Relaxed crystal structures

Tm5Te8 (C2/m), relaxed in r2SCAN+rVV10:
{"group": "C2/m", "cell": {"a": 14.077, "b": 8.55, "c": 10.093, "beta": 133.21}, "sites": [["Tm", "2a", 0, 0, 0], ["Tm", "4h", 0, 0.2618, 0.5], ["Tm", "4i", 0.2683, 0, 0.009], ["Te", "4i", 0.0305, 0, 0.3259], ["Te", "4i", 0.4503, 0, 0.6634], ["Te", "8j", 0.2087, 0.2439, 0.1711]]}

LiTmTe2 (P-3m1), relaxed in r2SCAN+rVV10:
{"group": "P-3m1", "cell": {"a": 4.252, "c": 7.07}, "sites": [["Li", "1a", 0, 0, 0], ["Tm", "1b", 0, 0, 0.5], ["Te", "2d", "1/3", "2/3", 0.2471]]}

Li3Tm4Te8 (P-3m1), relaxed in r2SCAN+rVV10:
{"group": "P-3m1", "cell": {"a": 8.42, "c": 7.088}, "sites": [["Li", "3e", 0.5, 0, 0], ["Tm", "1b", 0, 0, 0.5], ["Tm", "3f", 0.5, 0, 0.5], ["Te", "2d", "1/3", "2/3", 0.7571], ["Te", "6i", 0.1666, 0.8334, 0.2464]]}

CaTm2Te4 (P2/m), relaxed in r2SCANh:
{"group": "P2/m", "cell": {"a": 7.437, "b": 4.356, "c": 7.692, "beta": 107.76}, "sites": [["Ca", "1a", 0, 0, 0], ["Tm", "1f", 0, 0.5, 0.5], ["Tm", "1g", 0.5, 0, 0.5], ["Te", "2m", 0.244, 0, 0.7339], ["Te", "2n", 0.2614, 0.5, 0.259]]}
